Relaxed structures from a DFT study of Mn on Au's site in Au (Fm-3m)

They can include metastable forms and reference structures, such as a clean host or a free molecule. Learned potentials proposed many of the starting structures, and made any amorphous part.

A periodic cell (Au215Mn, net moment 4.8 μB), relaxed in r2SCAN:
216
Lattice="0 12.3734 12.3734 12.3734 0 12.3734 12.3734 12.3734 0" pbc="T T T"
Mn 0 0 0
Au 2.037 2.037 0
Au 4.123 4.123 0
Au 6.187 6.187 0
Au 8.25 8.25 0
Au 10.337 10.337 0
Au 2.037 0 2.037
Au 0 2.037 2.037
Au 12.373 10.337 2.037
Au 10.337 12.373 2.037
Au 4.119 2.061 2.061
Au 2.061 4.119 2.061
Au 6.186 4.124 2.062
Au 4.124 6.186 2.062
Au 8.249 6.187 2.062
Au 6.187 8.249 2.062
Au 10.312 8.254 2.061
Au 8.254 10.312 2.061
Au 4.123 0 4.123
Au 2.061 2.061 4.119
Au 6.186 2.062 4.124
Au 0 4.123 4.123
Au 4.124 4.124 4.124
Au 8.249 4.124 4.124
Au 2.062 6.186 4.124
Au 6.187 6.187 4.124
Au 10.311 6.187 4.124
Au 4.124 8.249 4.124
Au 8.249 8.249 4.124
Au 12.373 8.25 4.123
Au 6.187 10.311 4.124
Au 10.312 10.312 4.119
Au 8.25 12.373 4.123
Au 12.373 12.373 4.132
Au 6.187 0 6.187
Au 4.124 2.062 6.186
Au 8.249 2.062 6.187
Au 2.062 4.124 6.186
Au 6.187 4.124 6.187
Au 10.311 4.124 6.187
Au 0 6.187 6.187
Au 4.124 6.187 6.187
Au 8.249 6.187 6.187
Au 12.373 6.187 6.187
Au 2.062 8.249 6.187
Au 6.187 8.249 6.187
Au 10.311 8.249 6.186
Au 14.436 8.249 6.186
Au 4.124 10.311 6.187
Au 8.249 10.311 6.186
Au 12.373 10.31 6.186
Au 16.498 10.311 6.186
Au 6.187 12.373 6.187
Au 10.31 12.373 6.186
Au 14.437 12.373 6.186
Au 8.249 14.436 6.186
Au 12.373 14.437 6.186
Au 10.311 16.498 6.186
Au 6.187 2.062 8.249
Au 4.124 4.124 8.249
Au 8.249 4.124 8.249
Au 2.062 6.187 8.249
Au 6.187 6.187 8.249
Au 10.311 6.186 8.249
Au 14.436 6.186 8.249
Au 4.124 8.249 8.249
Au 8.249 8.249 8.249
Au 12.373 8.249 8.249
Au 16.498 8.249 8.249
Au 6.186 10.311 8.249
Au 10.311 10.311 8.249
Au 14.435 10.311 8.249
Au 18.561 10.311 8.249
Au 8.249 12.373 8.249
Au 12.373 12.373 8.248
Au 16.498 12.373 8.249
Au 6.186 14.436 8.249
Au 10.311 14.435 8.249
Au 14.435 14.435 8.249
Au 8.249 16.498 8.249
Au 12.373 16.498 8.249
Au 10.311 18.561 8.249
Au 8.25 0 8.25
Au 10.312 2.061 8.254
Au 12.373 4.123 8.25
Au 0 8.25 8.25
Au 2.061 10.312 8.254
Au 4.123 12.373 8.25
Au 10.337 0 10.337
Au 12.373 2.037 10.337
Au 8.254 2.061 10.312
Au 6.187 4.124 10.311
Au 10.312 4.119 10.312
Au 4.124 6.187 10.311
Au 8.249 6.186 10.311
Au 12.373 6.186 10.31
Au 16.498 6.186 10.311
Au 6.186 8.249 10.311
Au 10.311 8.249 10.311
Au 14.435 8.249 10.311
Au 18.561 8.249 10.311
Au 2.061 8.254 10.312
Au 0 10.337 10.337
Au 4.119 10.312 10.312
Au 8.249 10.311 10.311
Au 12.373 10.311 10.311
Au 16.498 10.311 10.311
Au 2.037 12.373 10.337
Au 6.186 12.373 10.31
Au 10.311 12.373 10.311
Au 14.436 12.373 10.311
Au 18.561 12.373 10.31
Au 8.249 14.435 10.311
Au 12.373 14.436 10.311
Au 16.498 14.435 10.311
Au 6.186 16.498 10.311
Au 10.311 16.498 10.311
Au 14.435 16.498 10.311
Au 8.249 18.561 10.311
Au 12.373 18.561 10.31
Au 10.337 2.037 12.373
Au 8.25 4.123 12.373
Au 12.373 4.132 12.373
Au 6.187 6.187 12.373
Au 10.31 6.186 12.373
Au 14.437 6.186 12.373
Au 8.249 8.249 12.373
Au 12.373 8.248 12.373
Au 16.498 8.249 12.373
Au 4.123 8.25 12.373
Au 2.037 10.337 12.373
Au 6.186 10.31 12.373
Au 10.311 10.311 12.373
Au 14.436 10.311 12.373
Au 18.561 10.31 12.373
Au 4.132 12.373 12.373
Au 8.248 12.373 12.373
Au 12.373 12.373 12.373
Au 16.499 12.373 12.373
Au 20.615 12.373 12.373
Au 6.186 14.437 12.373
Au 10.311 14.436 12.373
Au 14.436 14.436 12.373
Au 18.561 14.437 12.373
Au 8.249 16.498 12.373
Au 12.373 16.499 12.373
Au 16.498 16.498 12.373
Au 10.31 18.561 12.373
Au 14.437 18.561 12.373
Au 12.373 20.615 12.373
Au 8.249 6.186 14.436
Au 12.373 6.186 14.437
Au 6.186 8.249 14.436
Au 10.311 8.249 14.435
Au 14.435 8.249 14.435
Au 8.249 10.311 14.435
Au 12.373 10.311 14.436
Au 16.498 10.311 14.435
Au 6.186 12.373 14.437
Au 10.311 12.373 14.436
Au 14.436 12.373 14.436
Au 18.561 12.373 14.437
Au 8.249 14.435 14.435
Au 12.373 14.436 14.436
Au 16.498 14.435 14.435
Au 20.628 14.434 14.434
Au 10.311 16.498 14.435
Au 14.435 16.498 14.435
Au 18.561 16.498 14.436
Au 22.686 16.493 14.434
Au 12.373 18.561 14.437
Au 16.498 18.561 14.436
Au 14.434 20.628 14.434
Au 16.493 22.686 14.434
Au 10.311 6.186 16.498
Au 8.249 8.249 16.498
Au 12.373 8.249 16.498
Au 6.186 10.311 16.498
Au 10.311 10.311 16.498
Au 14.435 10.311 16.498
Au 8.249 12.373 16.498
Au 12.373 12.373 16.499
Au 16.498 12.373 16.498
Au 10.311 14.435 16.498
Au 14.435 14.435 16.498
Au 18.561 14.436 16.498
Au 22.686 14.434 16.493
Au 12.373 16.498 16.498
Au 16.498 16.498 16.498
Au 20.622 16.498 16.498
Au 14.436 18.561 16.498
Au 18.56 18.56 16.498
Au 16.498 20.622 16.498
Au 14.434 22.686 16.493
Au 10.311 8.249 18.561
Au 8.249 10.311 18.561
Au 12.373 10.31 18.561
Au 10.31 12.373 18.561
Au 14.437 12.373 18.561
Au 12.373 14.437 18.561
Au 16.498 14.436 18.561
Au 14.436 16.498 18.561
Au 18.56 16.498 18.56
Au 16.498 18.56 18.56
Au 20.623 18.56 18.56
Au 18.56 20.623 18.56
Au 12.373 12.373 20.615
Au 14.434 14.434 20.628
Au 16.498 16.498 20.622
Au 18.56 18.56 20.623
Au 20.622 20.622 20.622
Au 22.686 22.686 20.628
Au 16.493 14.434 22.686
Au 14.434 16.493 22.686
Au 22.686 20.628 22.686
Au 20.628 22.686 22.686
